Relaxed crystal structures

Na2InGaSn4 (I-42d), relaxed in r2SCAN:
{"group": "I-42d", "cell": {"a": 6.338, "c": 22.806}, "sites": [["Na", "8d", 0.6635, 0.25, 0.125], ["Ga", "4a", 0, 0, 0], ["In", "4b", 0, 0, 0.5], ["Sn", "16e", 0.1487, 0.3208, 0.0642]]}

K2InGaSn4 (I-42d), relaxed in r2SCAN:
{"group": "I-42d", "cell": {"a": 6.551, "c": 22.862}, "sites": [["K", "8d", 0.6638, 0.25, 0.125], ["Ga", "4a", 0, 0, 0], ["In", "4b", 0, 0, 0.5], ["Sn", "16e", 0.1452, 0.3204, 0.062]]}

K2InGaSn4 (Cc), relaxed in r2SCAN:
{"group": "Cc", "cell": {"a": 9.235, "b": 9.253, "c": 12.329, "beta": 111.53}, "sites": [["K", "4a", 0.7825, 0.2814, 0.29], ["K", "4a", 0.6361, 0.8854, 0.1975], ["Ga", "4a", 0.1118, 0.1297, -0.0084], ["In", "4a", 0.6335, 0.1317, -0.0066], ["Sn", "4a", 0.9531, 0.0309, 0.1232], ["Sn", "4a", 0.4125, 0.2119, 0.1139], ["Sn", "4a", 0.9661, 0.3667, 0.8628], ["Sn", "4a", 0.1512, 0.9004, 0.8712]]}

K2TlGaSn4 (Cc), relaxed in r2SCAN:
{"group": "Cc", "cell": {"a": 9.302, "b": 9.316, "c": 12.379, "beta": 111.63}, "sites": [["K", "4a", 0.7825, 0.2708, 0.29], ["K", "4a", 0.6201, 0.8851, 0.1856], ["Ga", "4a", 0.1082, 0.1301, -0.0151], ["Tl", "4a", 0.6335, 0.1327, -0.0122], ["Sn", "4a", 0.9551, 0.0275, 0.1184], ["Sn", "4a", 0.4064, 0.2143, 0.1092], ["Sn", "4a", 0.9596, 0.3642, 0.855], ["Sn", "4a", 0.1506, 0.9046, 0.8637]]}

Rb2TlGaSn4 (Cc), relaxed in r2SCAN:
{"group": "Cc", "cell": {"a": 9.465, "b": 9.474, "c": 12.531, "beta": 112.15}, "sites": [["Rb", "4a", 0.7825, 0.2611, 0.29], ["Rb", "4a", 0.6076, 0.8848, 0.1782], ["Ga", "4a", 0.1043, 0.1273, -0.0191], ["Tl", "4a", 0.6356, 0.1347, -0.0153], ["Sn", "4a", 0.9554, 0.0232, 0.1146], ["Sn", "4a", 0.4007, 0.2149, 0.1056], ["Sn", "4a", 0.9557, 0.362, 0.8514], ["Sn", "4a", 0.1524, 0.9074, 0.8607]]}

Rb2GaAlSn4 (Cc), relaxed in r2SCAN:
{"group": "Cc", "cell": {"a": 9.26, "b": 9.271, "c": 12.327, "beta": 111.95}, "sites": [["Rb", "4a", 0.7825, 0.3031, 0.29], ["Rb", "4a", 0.6633, 0.8941, 0.2296], ["Ga", "4a", 0.1141, 0.1274, 0.0085], ["Al", "4a", 0.6299, 0.1288, 0.0097], ["Sn", "4a", 0.9447, 0.0367, 0.1331], ["Sn", "4a", 0.4155, 0.2094, 0.1246], ["Sn", "4a", 0.9736, 0.3678, 0.8856], ["Sn", "4a", 0.151, 0.8916, 0.8942]]}

K2GaAlSn4 (Cc), relaxed in r2SCAN:
{"group": "Cc", "cell": {"a": 9.105, "b": 9.119, "c": 12.165, "beta": 111.61}, "sites": [["K", "4a", 0.7825, 0.3001, 0.29], ["K", "4a", 0.66, 0.8905, 0.2203], ["Ga", "4a", 0.1152, 0.1294, 0.0035], ["Al", "4a", 0.6309, 0.1295, 0.0047], ["Sn", "4a", 0.9455, 0.038, 0.1308], ["Sn", "4a", 0.4195, 0.2091, 0.1219], ["Sn", "4a", 0.9741, 0.3709, 0.878], ["Sn", "4a", 0.1497, 0.8912, 0.8867]]}

Na2InGaGe4 (Cc), relaxed in r2SCAN:
{"group": "Cc", "cell": {"a": 8.27, "b": 8.28, "c": 11.175, "beta": 110.98}, "sites": [["Na", "4a", 0.7825, 0.2726, 0.29], ["Na", "4a", 0.6262, 0.8843, 0.1911], ["Ga", "4a", 0.1133, 0.1286, -0.0118], ["In", "4a", 0.6351, 0.134, -0.0103], ["Ge", "4a", 0.9585, 0.0264, 0.129], ["Ge", "4a", 0.417, 0.2191, 0.1203], ["Ge", "4a", 0.959, 0.367, 0.8506], ["Ge", "4a", 0.1538, 0.9024, 0.8558]]}

Rb2GaAlSn4 (C2), relaxed in r2SCAN:
{"group": "C2", "cell": {"a": 6.612, "b": 11.333, "c": 6.55, "beta": 90.25}, "sites": [["Rb", "4c", 0.1644, 0.012, 0.2503], ["Ga", "2a", 0, 0.2575, 0], ["Al", "2b", 0, 0.7627, 0.5], ["Sn", "4c", 0.6547, 0.1417, 0.1742], ["Sn", "4c", 0.6536, 0.8786, 0.3236]]}

Rb2GaAlSn4 (P21), relaxed in r2SCAN:
{"group": "P2_1", "cell": {"a": 6.605, "b": 11.416, "c": 6.5, "beta": 90.22}, "sites": [["Rb", "2a", 0.9008, 0.05, 0.3134], ["Rb", "2a", 0.5946, 0.975, 0.8138], ["Ga", "2a", 0.7449, 0.2551, -0.0139], ["Al", "2a", 0.7522, 0.7666, 0.4827], ["Sn", "2a", 0.3971, 0.1441, 0.1828], ["Sn", "2a", 0.0948, 0.1365, 0.8366], ["Sn", "2a", 0.4003, 0.8855, 0.3337], ["Sn", "2a", 0.0997, 0.8778, 0.6833]]}
